Relaxed structures from a DFT study of these cases:
- the reaction C3H9Si* + H2O → C3H10OSi + H* at a full inhibitor layer of chlorotrimethylsilane (bound by SiMe3Cl + H* → SiC3H9* + HCl; 2.5 per nm²) on amorphous HfO2 with 6.7 OH per nm²
- the reaction C3H9OSi* + H2O → C3H10OSi + OH* at a full inhibitor layer of chlorotrimethylsilane (bound by SiMe3Cl + H* → SiC3H9* + HCl; 2.5 per nm²) on amorphous HfO2 with 6.7 OH per nm²
- H2O adsorbed on a full inhibitor layer of chlorotrimethylsilane (bound by SiMe3Cl + H* → SiC3H9* + HCl; 2.5 per nm²) on amorphous HfO2 with 6.7 OH per nm²

They can include metastable forms and reference structures, such as a clean host or a free molecule. Learned potentials proposed many of the starting structures, and made any amorphous part.

A slab (C9H40Hf28O64Si3), relaxed in r2SCAN+rVV10 with the first 49 atoms held:
144
Lattice="11.0452 0 0 -0.3012 10.8186 0 0 0 32.5" pbc="T T F"
H 3.936 6.808 6
O 4.147 7.473 6.655
H 0.503 1.544 7.021
H 2.618 3.776 7.005
O 1.034 0.885 7.479
O 1.971 3.436 7.627
H 6.892 8.544 7.691
O 1.544 9.102 7.869
O 9.528 8.735 8.066
Hf 3.057 7.979 8.209
H 4.377 10.627 8.22
O 2.018 6.307 8.3
O 4.565 9.685 8.312
O 6.901 8.257 8.61
Hf -0.088 9.996 8.559
O 10.165 4.413 8.75
Hf 2.333 1.742 8.914
O 4.261 1.958 8.916
Hf 1.026 4.792 8.981
H 6.879 6.044 8.958
O 9.872 0.572 9.287
O 6.962 5.309 9.578
O 7.571 2.533 9.751
Hf 8.725 8.243 9.782
O 1.72 0.124 9.932
Hf 5.617 9.168 10.042
O 1.548 3.061 10.13
Hf 8.717 4.309 10.109
O 3.958 7.954 10.117
Hf 5.618 2.347 10.356
O 9.403 6.454 10.389
O 10.53 9.066 10.431
O 5.564 0.263 10.567
Hf 8.797 1.012 10.78
O 7.66 9.826 10.836
O 0.983 5.385 10.872
O 5.046 4.194 10.951
O 6.887 7.56 10.973
O 9.74 2.813 11.216
Hf 6.206 5.764 11.69
O 1.466 8.172 11.661
Hf 0.733 10.249 11.7
Hf -0.152 6.857 11.828
Hf 0.517 3.438 11.92
O 7.726 4.499 11.956
O 4.279 2.079 12.061
O 6.846 1.814 12.203
Hf 3.387 7.977 12.179
O 5.192 9.052 12.168
O 9.968 0.188 12.258
O 1 1.494 12.349
O 4.174 6.128 12.347
Hf 5.177 0.305 12.65
O 10.273 5.045 12.59
O 2.787 10.199 12.573
Hf 4.034 3.951 12.809
O 9.401 8.116 12.823
Hf 7.373 8.669 12.765
O 2.063 4.027 13.145
O 6.773 6.863 13.465
O 6.724 10.454 13.493
Hf 7.468 3.155 13.569
O 5.801 4.332 13.597
O 0.443 9.915 13.729
O 0.407 6.866 13.901
Hf 10.773 1.073 13.986
O -0.06 3.16 14.19
O 3.003 8.109 14.248
O 8.847 1.766 14.32
O 4.508 0.019 14.561
Hf 10.253 5.153 14.574
O 3.843 2.776 14.776
Hf 10.156 8.624 14.762
Hf 2.259 10.097 14.752
O 6.476 1.889 14.916
O 8.294 4.687 14.893
H 5.638 5.086 14.889
O 7.876 8.729 14.939
O 1.541 1.23 15.071
Hf 1.87 3.343 15.098
Hf 7.87 0.177 15.167
O 3.189 5.212 15.155
Hf 7.507 6.67 15.419
Hf 1.901 6.823 15.369
O 9.586 10.528 15.368
O 9.536 6.839 15.592
O 0.755 5.029 15.817
O 5.747 5.525 15.803
Hf 4.831 1.497 15.932
O 0.98 8.647 15.86
O 3.376 0.04 16.688
H 7.984 3.964 16.657
O 6.61 0.23 16.825
Hf 4.174 4.891 16.934
H 10.453 2.94 17.16
O 2.575 3.418 17.153
O 2.891 6.625 17.217
H 0.161 1.333 17.276
O 5.208 3.055 17.32
H 2.723 0.223 17.369
O 7.296 6.915 17.379
H 6.155 3.263 17.53
O 7.78 3.896 17.61
C -0.014 2.273 17.806
H 7.701 4.83 17.867
H 6.49 6.705 17.867
H 8.371 8.868 17.933
H 2.926 7.16 18.013
H 9.075 10.501 18.085
H 5.229 8.501 18.224
Si 1.566 3.046 18.434
Si 6.607 10.557 18.396
C 8.315 9.816 18.472
H 10.391 2.057 18.668
H 0.644 5.305 18.704
O 4.891 5.582 18.665
H 4.295 9.865 18.849
C 5.268 9.367 18.888
H 7.556 1.986 19.24
H 2.19 0.769 19.273
C 1.183 4.613 19.355
C 6.835 1.217 19.525
H 5.844 1.674 19.512
C 2.44 1.803 19.531
H 3.525 1.915 19.477
H 8.573 9.609 19.516
H 2.091 5.112 19.699
H 5.427 9.014 19.908
H 7.083 7.34 20.048
H 0.562 4.412 20.232
H 7.602 5.676 20.266
Si 5.13 5.774 20.279
H 3.566 7.746 20.326
H 7.045 0.91 20.554
H 2.148 1.934 20.577
C 6.86 6.415 20.581
H 5.712 3.424 20.845
H 3.975 3.701 21.026
C 3.843 6.936 21.003
C 4.962 4.145 21.173
H 2.932 6.4 21.276
H 7.011 6.593 21.649
H 4.224 7.402 21.917
H 5.094 4.296 22.249

A slab (C9H40Hf28O64Si3), relaxed in r2SCAN+rVV10 with the first 49 atoms held:
144
Lattice="11.0452 0 0 -0.3012 10.8186 0 0 0 32.5" pbc="T T F"
H 3.936 6.808 6
O 4.147 7.473 6.655
H 0.503 1.544 7.021
H 2.618 3.776 7.005
O 1.034 0.885 7.479
O 1.971 3.436 7.627
H 6.892 8.544 7.691
O 1.544 9.102 7.869
O 9.528 8.735 8.066
Hf 3.057 7.979 8.209
H 4.377 10.627 8.22
O 2.018 6.307 8.3
O 4.565 9.685 8.312
O 6.901 8.257 8.61
Hf -0.088 9.996 8.559
O 10.165 4.413 8.75
Hf 2.333 1.742 8.914
O 4.261 1.958 8.916
Hf 1.026 4.792 8.981
H 6.879 6.044 8.958
O 9.872 0.572 9.287
O 6.962 5.309 9.578
O 7.571 2.533 9.751
Hf 8.725 8.243 9.782
O 1.72 0.124 9.932
Hf 5.617 9.168 10.042
O 1.548 3.061 10.13
Hf 8.717 4.309 10.109
O 3.958 7.954 10.117
Hf 5.618 2.347 10.356
O 9.403 6.454 10.389
O 10.53 9.066 10.431
O 5.564 0.263 10.567
Hf 8.797 1.012 10.78
O 7.66 9.826 10.836
O 0.983 5.385 10.872
O 5.046 4.194 10.951
O 6.887 7.56 10.973
O 9.74 2.813 11.216
Hf 6.206 5.764 11.69
O 1.466 8.172 11.661
Hf 0.733 10.249 11.7
Hf -0.152 6.857 11.828
Hf 0.517 3.438 11.92
O 7.726 4.499 11.956
O 4.279 2.079 12.061
O 6.846 1.814 12.203
Hf 3.387 7.977 12.179
O 5.192 9.052 12.168
O 9.969 0.188 12.258
O 0.999 1.494 12.348
O 4.174 6.129 12.349
Hf 5.174 0.303 12.65
O 10.271 5.045 12.583
O 2.787 10.201 12.573
Hf 4.034 3.952 12.81
O 9.4 8.118 12.83
Hf 7.371 8.66 12.771
O 2.062 4.029 13.144
O 6.781 6.853 13.465
O 6.727 10.451 13.494
Hf 7.465 3.159 13.566
O 5.798 4.335 13.6
O 0.443 9.916 13.729
O 0.417 6.864 13.894
Hf 10.771 1.073 13.985
O -0.059 3.161 14.186
O 8.848 1.772 14.319
O 3.01 8.112 14.251
O 4.506 0.015 14.565
Hf 10.26 5.152 14.565
O 3.839 2.775 14.778
Hf 10.159 8.624 14.764
Hf 2.255 10.102 14.751
O 6.482 1.898 14.919
O 8.301 4.688 14.885
H 5.609 5.131 14.893
O 7.864 8.713 14.958
O 1.534 1.232 15.068
Hf 1.871 3.345 15.099
Hf 7.866 0.184 15.162
O 3.193 5.209 15.154
Hf 7.527 6.644 15.426
Hf 1.909 6.819 15.366
O 9.578 10.524 15.366
O 9.555 6.837 15.587
O 0.758 5.029 15.808
O 5.731 5.558 15.807
Hf 4.833 1.5 15.932
O 0.986 8.649 15.856
O 3.334 0.098 16.695
H 7.996 3.819 16.661
O 6.555 0.206 16.781
Hf 4.172 4.89 16.949
H 10.513 2.706 17.012
H 5.14 8.334 17.067
O 2.548 3.46 17.169
O 2.884 6.608 17.224
H 2.629 0.359 17.294
O 5.197 3.05 17.324
H 0.286 1.198 17.441
O 7.42 6.734 17.417
H 6.147 3.24 17.545
O 7.785 3.791 17.611
C 0.022 2.193 17.805
H 7.748 4.742 17.825
H 8.404 8.895 17.806
H 6.585 6.609 17.885
H 2.995 7.202 17.97
C 5.052 8.818 18.044
H 4.058 9.272 18.084
Si 6.305 10.181 18.223
Si 1.476 3.191 18.428
H 0.257 5.329 18.385
H 8.732 10.536 18.423
C 8.072 9.666 18.502
H 10.358 2.078 18.631
O 4.904 5.545 18.693
H 5.127 8.049 18.81
C 0.854 4.797 19.128
H 5.107 0.95 19.404
H 2.685 1.224 19.387
H 1.665 5.454 19.443
H 8.193 9.253 19.506
C 6.094 0.516 19.586
H 6.803 1.341 19.679
C 2.389 2.218 19.733
H 3.3 2.739 20.038
H 0.224 4.604 20.001
H 7.388 6.891 19.986
H 7.016 3.735 20.177
Si 5.311 5.527 20.286
H 5.438 3.053 20.547
H 5.756 10.815 20.547
H 1.769 2.082 20.623
C 6.095 3.9 20.742
C 6.558 6.865 20.697
H 6.122 7.864 20.742
H 3.262 6.724 21.041
H 3.077 4.982 21.263
C 3.786 5.809 21.331
H 6.976 6.651 21.685
H 6.349 3.886 21.805
H 4.066 5.914 22.383

A slab (C9H38Hf28O63Si3), relaxed in r2SCAN+rVV10 with the first 49 atoms held:
141
Lattice="11.0452 0 0 -0.3012 10.8186 0 0 0 32.5" pbc="T T F"
H 3.936 6.808 6
O 4.147 7.473 6.655
H 0.503 1.544 7.021
H 2.618 3.776 7.005
O 1.034 0.885 7.479
O 1.971 3.436 7.627
H 6.892 8.544 7.691
O 1.544 9.102 7.869
O 9.528 8.735 8.066
Hf 3.057 7.979 8.209
H 4.377 10.627 8.22
O 2.018 6.307 8.3
O 4.565 9.685 8.312
O 6.901 8.257 8.61
Hf -0.088 9.996 8.559
O 10.165 4.413 8.75
Hf 2.333 1.742 8.914
O 4.261 1.958 8.916
Hf 1.026 4.792 8.981
H 6.879 6.044 8.958
O 9.872 0.572 9.287
O 6.962 5.309 9.578
O 7.571 2.533 9.751
Hf 8.725 8.243 9.782
O 1.72 0.124 9.932
Hf 5.617 9.168 10.042
O 1.548 3.061 10.13
Hf 8.717 4.309 10.109
O 3.958 7.954 10.117
Hf 5.618 2.347 10.356
O 9.403 6.454 10.389
O 10.53 9.066 10.431
O 5.564 0.263 10.567
Hf 8.797 1.012 10.78
O 7.66 9.826 10.836
O 0.983 5.385 10.872
O 5.046 4.194 10.951
O 6.887 7.56 10.973
O 9.74 2.813 11.216
Hf 6.206 5.764 11.69
O 1.466 8.172 11.661
Hf 0.733 10.249 11.7
Hf -0.152 6.857 11.828
Hf 0.517 3.438 11.92
O 7.726 4.499 11.956
O 4.279 2.079 12.061
O 6.846 1.814 12.203
Hf 3.387 7.977 12.179
O 5.192 9.052 12.168
O 9.966 0.184 12.262
O 0.997 1.493 12.349
O 4.173 6.123 12.346
Hf 5.182 0.306 12.646
O 10.282 5.044 12.592
O 2.785 10.195 12.572
Hf 4.038 3.955 12.809
O 9.401 8.106 12.805
Hf 7.375 8.681 12.758
O 2.068 4.014 13.151
O 6.741 6.883 13.475
O 6.718 10.459 13.486
Hf 7.479 3.151 13.581
O 5.803 4.318 13.6
O 0.44 9.911 13.73
O 0.387 6.876 13.914
Hf 10.778 1.069 13.99
O -0.064 3.16 14.197
O 2.994 8.101 14.244
O 8.849 1.749 14.316
O 4.505 0.001 14.558
Hf 10.234 5.157 14.576
O 3.853 2.788 14.83
O 8.288 4.701 14.843
Hf 10.139 8.611 14.754
Hf 2.25 10.079 14.754
O 6.469 1.874 14.908
O 7.915 8.751 14.884
H 5.728 4.909 14.952
O 1.545 1.234 15.077
Hf 1.862 3.344 15.103
Hf 7.887 0.158 15.16
O 3.2 5.223 15.152
Hf 7.461 6.661 15.397
Hf 1.893 6.821 15.375
O 9.604 10.531 15.384
O 9.496 6.84 15.613
O 0.749 5.035 15.817
Hf 4.836 1.458 15.92
O 5.828 5.349 15.873
O 0.982 8.642 15.866
O 3.382 0.001 16.686
O 6.667 0.262 16.85
Hf 4.163 4.866 16.928
H 10.398 2.997 17.249
O 2.532 3.444 17.165
O 2.908 6.612 17.215
O 6.92 7.37 17.163
H 0.13 1.401 17.272
H 2.739 0.167 17.381
O 5.111 2.963 17.411
H 6.34 6.864 17.744
H 5.984 3.073 17.802
C -0.045 2.311 17.853
H 2.939 7.136 18.018
H 8.352 8.904 18.011
H 9.201 10.47 18.032
Si 6.761 10.744 18.436
Si 1.544 3.089 18.458
C 8.408 9.88 18.499
H 5.227 8.847 18.579
H 10.397 2.033 18.724
H 0.642 5.363 18.72
O 4.877 5.527 18.672
H 7.832 2.274 18.815
C 5.375 9.754 19.17
H 4.443 10.326 19.156
H 2.263 0.831 19.273
C 7.221 1.548 19.364
C 1.168 4.663 19.374
H 8.696 9.718 19.542
C 2.431 1.871 19.569
H 6.246 1.993 19.572
H 3.509 2.051 19.571
H 2.085 5.148 19.716
H 7.013 7.473 19.913
H 7.601 5.829 20.116
H 3.675 7.908 20.206
H 5.58 9.469 20.204
H 7.711 1.385 20.328
H 0.546 4.472 20.251
Si 5.131 5.862 20.255
C 6.855 6.548 20.469
H 2.076 1.958 20.6
C 3.852 7.079 20.892
H 5.736 3.571 21.031
H 2.895 6.592 21.094
H 3.993 3.84 21.154
C 4.972 4.309 21.284
H 7.061 6.746 21.524
H 4.191 7.518 21.835
H 5.083 4.546 22.346

A slab (C6H30Hf28O63Si2), relaxed in r2SCAN+rVV10 with the first 49 atoms held:
129
Lattice="11.0452 0 0 -0.3012 10.8186 0 0 0 32.5" pbc="T T F"
H 3.936 6.808 6
O 4.147 7.473 6.655
H 0.503 1.544 7.021
H 2.618 3.776 7.005
O 1.034 0.885 7.479
O 1.971 3.436 7.627
H 6.892 8.544 7.691
O 1.544 9.102 7.869
O 9.528 8.735 8.066
Hf 3.057 7.979 8.209
H 4.377 10.627 8.22
O 2.018 6.307 8.3
O 4.565 9.685 8.312
O 6.901 8.257 8.61
Hf -0.088 9.996 8.559
O 10.165 4.413 8.75
Hf 2.333 1.742 8.914
O 4.261 1.958 8.916
Hf 1.026 4.792 8.981
H 6.879 6.044 8.958
O 9.872 0.572 9.287
O 6.962 5.309 9.578
O 7.571 2.533 9.751
Hf 8.725 8.243 9.782
O 1.72 0.124 9.932
Hf 5.617 9.168 10.042
O 1.548 3.061 10.13
Hf 8.717 4.309 10.109
O 3.958 7.954 10.117
Hf 5.618 2.347 10.356
O 9.403 6.454 10.389
O 10.53 9.066 10.431
O 5.564 0.263 10.567
Hf 8.797 1.012 10.78
O 7.66 9.826 10.836
O 0.983 5.385 10.872
O 5.046 4.194 10.951
O 6.887 7.56 10.973
O 9.74 2.813 11.216
Hf 6.206 5.764 11.69
O 1.466 8.172 11.661
Hf 0.733 10.249 11.7
Hf -0.152 6.857 11.828
Hf 0.517 3.438 11.92
O 7.726 4.499 11.956
O 4.279 2.079 12.061
O 6.846 1.814 12.203
Hf 3.387 7.977 12.179
O 5.192 9.052 12.168
O 9.961 0.184 12.264
O 0.993 1.491 12.349
O 4.171 6.123 12.343
Hf 5.181 0.306 12.643
O 10.285 5.044 12.594
O 2.785 10.197 12.57
Hf 4.034 3.959 12.805
O 9.402 8.106 12.811
Hf 7.374 8.678 12.763
O 2.066 3.994 13.147
O 6.746 6.881 13.473
O 6.713 10.456 13.5
Hf 7.488 3.149 13.581
O 5.808 4.312 13.581
O 0.439 9.915 13.731
O 0.397 6.876 13.911
Hf 10.774 1.068 13.991
O -0.067 3.159 14.202
O 2.999 8.113 14.244
O 8.847 1.744 14.32
O 4.498 0.026 14.556
Hf 10.245 5.157 14.579
O 3.865 2.811 14.845
O 8.301 4.699 14.84
Hf 10.143 8.615 14.757
Hf 2.25 10.086 14.751
O 6.478 1.885 14.933
H 5.749 4.926 14.879
O 7.911 8.747 14.897
O 1.549 1.239 15.073
Hf 1.862 3.343 15.102
O 3.195 5.236 15.096
Hf 7.88 0.157 15.173
Hf 7.481 6.662 15.41
Hf 1.9 6.83 15.375
O 9.6 10.53 15.388
O 9.517 6.841 15.616
O 0.762 5.031 15.824
O 5.84 5.361 15.809
Hf 4.835 1.462 15.932
O 0.985 8.65 15.864
O 3.374 0.006 16.691
O 6.622 0.229 16.849
Hf 4.188 4.86 16.85
O 2.576 3.45 17.156
O 2.975 6.621 17.173
O 6.996 7.259 17.218
H 10.523 2.818 17.304
H 2.717 0.145 17.379
O 5.18 2.999 17.402
H 0.344 1.284 17.456
H 6.111 3.099 17.626
H 6.32 6.846 17.775
C 0.11 2.221 17.971
H 3.083 7.108 17.993
H 8.372 8.894 17.956
H 9.099 10.517 18.102
H 5.116 8.664 18.267
Si 6.634 10.588 18.428
Si 1.634 3.167 18.502
C 8.337 9.84 18.5
H 0.612 5.41 18.583
O 4.871 5.65 18.584
H 10.552 1.978 18.85
C 5.282 9.449 19.006
H 7.674 2.045 19.132
H 4.346 9.995 19.147
H 5.444 5.146 19.167
H 3.017 1.226 19.278
C 1.144 4.776 19.295
C 6.948 1.31 19.498
H 8.601 9.631 19.541
H 5.968 1.786 19.559
C 2.65 2.163 19.704
H 2.018 5.324 19.657
H 3.526 2.736 20.022
H 5.543 8.972 19.954
H 0.486 4.595 20.15
H 7.25 1.046 20.515
H 2.071 1.916 20.598

A slab (C6H30Hf28O63Si2), relaxed in r2SCAN+rVV10 with the first 49 atoms held:
129
Lattice="11.0452 0 0 -0.3012 10.8186 0 0 0 32.5" pbc="T T F"
H 3.936 6.808 6
O 4.146 7.474 6.655
H 0.503 1.544 7.021
H 2.618 3.776 7.005
O 1.034 0.885 7.479
O 1.971 3.436 7.627
H 6.892 8.544 7.691
O 1.544 9.102 7.87
O 9.528 8.735 8.066
Hf 3.057 7.979 8.209
H 4.377 10.627 8.22
O 2.018 6.307 8.3
O 4.565 9.685 8.312
O 6.901 8.256 8.61
Hf -0.088 9.996 8.558
O 10.165 4.413 8.75
Hf 2.333 1.742 8.914
O 4.261 1.958 8.916
Hf 1.026 4.792 8.981
H 6.879 6.044 8.958
O 9.872 0.572 9.287
O 6.962 5.309 9.578
O 7.57 2.533 9.751
Hf 8.725 8.243 9.782
O 1.72 0.124 9.932
Hf 5.617 9.168 10.042
O 1.548 3.061 10.13
Hf 8.717 4.309 10.109
O 3.958 7.954 10.117
Hf 5.618 2.347 10.356
O 9.403 6.454 10.39
O 10.53 9.066 10.431
O 5.564 0.263 10.567
Hf 8.797 1.012 10.78
O 7.66 9.826 10.836
O 0.983 5.385 10.872
O 5.046 4.194 10.951
O 6.887 7.56 10.973
O 9.74 2.813 11.216
Hf 6.206 5.764 11.69
O 1.466 8.172 11.661
Hf 0.732 10.249 11.7
Hf -0.152 6.857 11.828
Hf 0.517 3.438 11.92
O 7.726 4.499 11.956
O 4.279 2.08 12.061
O 6.846 1.814 12.203
Hf 3.387 7.977 12.179
O 5.192 9.052 12.168
O 9.967 0.185 12.261
O 4.169 6.123 12.345
O 0.997 1.494 12.353
Hf 5.182 0.305 12.645
O 10.281 5.042 12.587
O 2.785 10.199 12.571
Hf 4.033 3.957 12.804
O 9.399 8.11 12.814
Hf 7.372 8.67 12.765
O 2.064 4.009 13.154
O 6.748 6.874 13.469
O 6.719 10.453 13.497
Hf 7.481 3.152 13.582
O 5.801 4.312 13.589
O 0.439 9.916 13.732
O 0.4 6.873 13.899
Hf 10.774 1.07 13.991
O -0.066 3.159 14.202
O 3.001 8.114 14.243
O 8.845 1.746 14.316
O 4.5 0.019 14.559
Hf 10.245 5.154 14.571
O 3.856 2.802 14.84
O 8.297 4.704 14.839
Hf 10.143 8.617 14.757
Hf 2.251 10.089 14.751
O 6.482 1.877 14.932
H 5.712 4.965 14.893
O 7.9 8.735 14.913
O 1.542 1.237 15.082
Hf 1.863 3.347 15.11
O 3.196 5.236 15.133
Hf 7.874 0.159 15.171
Hf 7.497 6.648 15.412
Hf 1.895 6.826 15.359
O 9.592 10.529 15.386
O 9.532 6.839 15.601
O 0.755 5.037 15.816
O 5.813 5.403 15.815
Hf 4.836 1.467 15.93
O 0.984 8.647 15.862
O 3.368 0.019 16.696
O 6.593 0.197 16.837
Hf 4.182 4.886 16.893
O 2.54 3.486 17.167
O 2.932 6.644 17.192
H 2.688 0.21 17.35
H 10.503 2.807 17.294
O 7.122 7.154 17.278
O 5.128 2.994 17.394
H 0.332 1.283 17.476
H 6.529 6.629 17.831
H 5.96 3.099 17.866
H 8.397 8.918 17.942
C 0.088 2.225 17.975
H 2.929 7.229 17.951
H 5.147 8.498 18.003
H 9.008 10.574 18.21
Si 6.534 10.479 18.4
Si 1.6 3.188 18.507
C 8.273 9.829 18.53
H 0.544 5.418 18.59
O 4.953 5.526 18.618
C 5.227 9.214 18.823
H 10.524 1.992 18.853
H 4.256 9.693 18.973
H 4.791 6.297 19.162
H 2.995 1.262 19.296
H 7.385 1.909 19.324
C 1.087 4.791 19.301
C 6.665 1.118 19.562
H 5.663 1.549 19.552
H 8.498 9.576 19.57
C 2.621 2.199 19.718
H 1.956 5.35 19.659
H 5.499 8.677 19.737
H 3.491 2.781 20.033
H 0.439 4.604 20.161
H 6.872 0.799 20.587
H 2.04 1.952 20.611
